Relaxed structures from a DFT study of Ge on Si's site next to P on Si's site in SiO2 (P3221)

They can include metastable forms, forms that only their symmetry keeps from distorting, and reference structures, such as a clean host or a free molecule. Many lattices were held, and may come from another functional. Learned potentials proposed many of the starting structures, and made any amorphous part.

A supercell with the defect (1 Ge, 48 O, 1 P and 22 Si atoms, charge +1), relaxed in r2SCAN:
72
Lattice="0 -8.5203 -5.416 0 8.5203 -5.416 9.8384 0 -5.416" pbc="T T T"
O 8.214 0.711 -13.813
O 6.35 -1.079 -13.353
O 8.776 3.079 -13.283
Si 9.667 -4.266 -12.639
Si 7.236 0.03 -12.627
Si 9.744 4.28 -12.638
O 8.741 -3.099 -12.028
O 6.325 1.195 -12.024
O 8.757 5.382 -12.027
O 8.204 -0.588 -11.508
O 5.707 3.676 -11.481
O 3.19 -0.607 -11.422
Si 8.695 -1.99 -10.854
Si 8.698 6.502 -10.851
Si 3.742 -2 -10.826
Si 6.226 2.296 -10.834
O 5.22 -1.765 -10.224
O 7.689 2.512 -10.191
O 7.815 -5.985 -10.114
O 2.719 2.514 -10.131
O 7.681 -2.502 -9.706
O 5.207 1.765 -9.703
O 7.691 5.998 -9.696
O 2.777 -2.535 -9.646
O 0.275 1.785 -9.569
Si 6.217 -2.282 -9.061
Si 6.237 6.278 -9.062
P 8.719 -6.491 -8.987
Si 1.313 -2.289 -9.019
Si 3.773 1.996 -9.008
Si 8.691 1.995 -9.03
O 0.794 -3.676 -8.374
O 5.688 -3.67 -8.423
O 3.244 0.61 -8.382
O 8.189 0.587 -8.423
O 5.694 4.922 -8.387
O 6.309 -1.183 -7.88
O 1.361 -1.149 -7.871
O 3.781 -5.387 -7.824
O 3.88 3.101 -7.831
O 8.734 3.092 -7.839
Si 7.255 -0.039 -7.263
Si 4.753 -4.24 -7.227
Si 2.301 -0.007 -7.223
Si 4.753 4.313 -7.226
O 6.284 1.116 -6.666
O 3.828 -3.086 -6.591
O 1.353 1.145 -6.597
O 3.777 5.44 -6.616
O 1.282 -7.416 -6.492
O 8.179 -0.625 -6.069
O 0.818 3.636 -6.074
O 0.719 -4.882 -6.009
O 3.226 -0.594 -6.04
O 5.706 3.799 -6.004
Si 1.293 -6.243 -5.396
Si 3.767 -1.978 -5.417
Si 1.333 2.249 -5.416
Ge 6.18 2.265 -5.396
O 0.314 -1.759 -4.79
O 5.236 -1.731 -4.801
O 2.807 2.47 -4.792
O 0.318 6.722 -4.785
O 2.78 -2.48 -4.235
O 0.325 1.79 -4.242
O 5.234 1.685 -4.078
Si 1.309 -2.257 -3.62
Si 3.724 1.991 -3.547
O 0.783 -3.675 -3.023
O 3.145 0.633 -2.913
O 1.325 -1.178 -2.412
Si 2.237 -0.021 -1.752

A supercell with the defect (1 Ge, 48 O, 1 P and 22 Si atoms, charge +1), relaxed in HSE06:
72
Lattice="0 -8.5203 -5.416 0 8.5203 -5.416 9.8384 0 -5.416" pbc="T T T"
O 8.217 0.719 -13.801
O 6.354 -1.069 -13.363
O 8.787 3.086 -13.291
Si 9.675 -4.266 -12.639
Si 7.239 0.028 -12.626
Si 9.75 4.28 -12.638
O 8.752 -3.108 -12.016
O 6.332 1.187 -12.016
O 8.764 5.369 -12.013
O 8.204 -0.601 -11.517
O 5.711 3.664 -11.493
O 3.201 -0.618 -11.436
Si 8.69 -1.995 -10.853
Si 3.741 -2.005 -10.825
Si 6.221 2.291 -10.835
Si 8.694 6.495 -10.849
O 5.209 -1.764 -10.212
O 7.674 2.511 -10.18
O 7.793 -5.986 -10.096
O 2.703 2.515 -10.116
O 2.764 -2.531 -9.656
O 7.669 -2.503 -9.716
O 5.191 1.765 -9.717
O 7.676 6 -9.705
O 0.259 1.781 -9.584
Si 6.215 -2.275 -9.06
Si 6.232 6.284 -9.061
P 8.714 -6.488 -8.985
Si 1.31 -2.283 -9.017
Si 3.769 2.001 -9.008
Si 8.688 2.003 -9.032
O 0.801 -3.664 -8.361
O 5.691 -3.657 -8.413
O 3.251 0.621 -8.373
O 8.197 0.599 -8.413
O 5.697 4.935 -8.374
O 6.321 -1.171 -7.89
O 1.371 -1.139 -7.88
O 8.742 3.104 -7.851
O 3.791 -5.378 -7.836
O 3.892 3.108 -7.84
Si 7.267 -0.038 -7.263
Si 4.759 -4.241 -7.228
Si 2.309 -0.007 -7.224
Si 4.762 4.311 -7.223
O 3.835 -3.097 -6.582
O 1.364 1.136 -6.588
O 6.305 1.108 -6.649
O 3.786 5.427 -6.602
O 1.295 -7.428 -6.481
O 3.233 -0.606 -6.052
O 8.189 -0.638 -6.08
O 0.826 3.626 -6.09
O 0.721 -4.898 -6.019
O 5.712 3.779 -6.014
Si 1.29 -6.251 -5.395
Si 3.762 -1.985 -5.418
Si 1.33 2.245 -5.418
Ge 6.178 2.258 -5.396
O 0.298 -1.753 -4.778
O 5.22 -1.733 -4.788
O 2.793 2.473 -4.783
O 0.303 6.719 -4.771
O 0.311 1.794 -4.258
O 2.764 -2.48 -4.249
O 5.217 1.687 -4.099
Si 1.304 -2.25 -3.621
Si 3.721 1.998 -3.549
O 0.781 -3.661 -3.017
O 3.147 0.646 -2.906
O 1.337 -1.171 -2.42
Si 2.247 -0.022 -1.753

A supercell with the defect (1 Ge, 48 O, 1 P and 22 Si atoms, charge +1), relaxed in PBEsol:
72
Lattice="0 -8.5203 -5.416 0 8.5203 -5.416 9.8384 0 -5.416" pbc="T T T"
O 8.202 0.693 -13.832
O 6.328 -1.094 -13.334
O 8.756 3.071 -13.267
Si 9.66 -4.264 -12.642
Si 7.223 0.031 -12.625
Si 9.735 4.283 -12.638
O 8.727 -3.085 -12.046
O 6.305 1.21 -12.039
O 8.738 5.398 -12.043
O 8.203 -0.565 -11.493
O 5.704 3.7 -11.461
O 3.192 -0.583 -11.407
Si 8.7 -1.981 -10.854
Si 3.749 -1.99 -10.825
Si 6.23 2.305 -10.831
Si 8.701 6.512 -10.849
O 5.241 -1.751 -10.238
O 7.711 2.522 -10.208
O 7.824 -5.972 -10.135
O 2.736 2.523 -10.142
O 7.702 -2.508 -9.688
O 5.227 1.756 -9.683
O 7.712 5.989 -9.675
O 2.796 -2.541 -9.63
O 0.288 1.779 -9.56
Si 6.222 -2.287 -9.06
Si 6.241 6.267 -9.06
P 8.716 -6.494 -8.991
Si 1.317 -2.293 -9.02
Si 3.776 1.987 -9.003
Si 8.697 1.988 -9.029
O 0.79 -3.696 -8.396
O 5.688 -3.69 -8.438
O 3.243 0.585 -8.397
O 8.188 0.565 -8.439
O 5.694 4.895 -8.401
O 1.344 -1.163 -7.851
O 6.292 -1.194 -7.859
O 3.772 -5.404 -7.807
O 3.863 3.085 -7.807
O 8.718 3.079 -7.821
Si 7.246 -0.035 -7.26
Si 4.747 -4.241 -7.228
Si 2.293 -0.009 -7.219
Si 4.746 4.31 -7.222
O 6.266 1.137 -6.69
O 3.808 -3.075 -6.612
O 1.339 1.159 -6.613
O 3.765 5.454 -6.631
O 1.267 -7.405 -6.51
O 0.811 3.657 -6.056
O 0.721 -4.859 -5.998
O 3.223 -0.575 -6.018
O 8.172 -0.599 -6.046
O 5.701 3.818 -5.981
Si 1.297 -6.235 -5.399
Si 3.77 -1.976 -5.417
Si 1.337 2.256 -5.415
Ge 6.177 2.27 -5.399
O 0.335 -1.746 -4.807
O 5.255 -1.728 -4.818
O 2.827 2.483 -4.808
O 0.337 6.737 -4.802
O 2.8 -2.495 -4.219
O 0.347 1.779 -4.222
O 5.253 1.667 -4.071
Si 1.314 -2.265 -3.621
Si 3.731 1.982 -3.551
O 0.779 -3.695 -3.041
O 3.143 0.609 -2.937
O 1.312 -1.195 -2.395
Si 2.232 -0.022 -1.754

A supercell with the defect (1 Ge, 48 O, 1 P and 22 Si atoms, charge +1), relaxed in RPBE:
72
Lattice="0 -8.5203 -5.416 0 8.5203 -5.416 9.8384 0 -5.416" pbc="T T T"
O 8.2 0.67 -13.848
O 6.307 -1.107 -13.312
O 8.74 3.058 -13.251
Si 9.656 -4.264 -12.643
Si 7.214 0.028 -12.621
Si 9.725 4.284 -12.633
O 8.715 -3.077 -12.059
O 8.72 5.407 -12.051
O 6.291 1.216 -12.045
O 8.202 -0.552 -11.479
O 3.199 -0.563 -11.4
O 5.703 3.716 -11.447
Si 8.704 -1.979 -10.853
Si 3.754 -1.981 -10.827
Si 6.236 2.312 -10.827
Si 8.701 6.522 -10.847
O 7.851 -5.966 -10.155
O 5.257 -1.743 -10.25
O 2.759 2.533 -10.16
O 7.728 2.533 -10.219
O 7.716 -2.523 -9.677
O 5.247 1.749 -9.664
O 7.725 5.988 -9.659
O 2.809 -2.543 -9.623
O 0.313 1.772 -9.544
Si 6.225 -2.299 -9.061
Si 6.24 6.265 -9.059
P 8.724 -6.503 -8.991
Si 1.319 -2.296 -9.022
Si 3.782 1.981 -9.003
Si 8.7 1.982 -9.028
O 8.182 0.549 -8.452
O 0.789 -3.711 -8.411
O 5.683 -3.711 -8.449
O 3.24 0.57 -8.41
O 5.685 4.877 -8.425
O 3.755 -5.416 -7.789
O 1.328 -1.17 -7.839
O 6.279 -1.21 -7.848
O 3.844 3.077 -7.794
O 8.706 3.068 -7.807
Si 7.234 -0.038 -7.263
Si 4.738 -4.243 -7.224
Si 2.285 -0.007 -7.219
Si 4.737 4.313 -7.229
O 6.238 1.137 -6.709
O 3.795 -3.066 -6.621
O 1.327 1.171 -6.622
O 3.752 5.465 -6.644
O 1.257 -7.393 -6.523
O 0.729 -4.84 -5.99
O 3.221 -0.558 -6.007
O 8.167 -0.58 -6.034
O 0.807 3.676 -6.038
O 5.706 3.841 -5.982
Si 1.308 -6.226 -5.402
Si 3.773 -1.968 -5.416
Si 1.34 2.264 -5.411
Ge 6.178 2.276 -5.405
O 0.348 -1.74 -4.816
O 5.269 -1.713 -4.829
O 2.84 2.497 -4.815
O 0.349 6.75 -4.814
O 2.813 -2.503 -4.207
O 0.361 1.769 -4.208
O 5.264 1.662 -4.058
Si 1.318 -2.271 -3.618
Si 3.732 1.978 -3.549
O 0.777 -3.71 -3.045
O 3.142 0.59 -2.955
O 1.298 -1.202 -2.383
Si 2.228 -0.021 -1.757
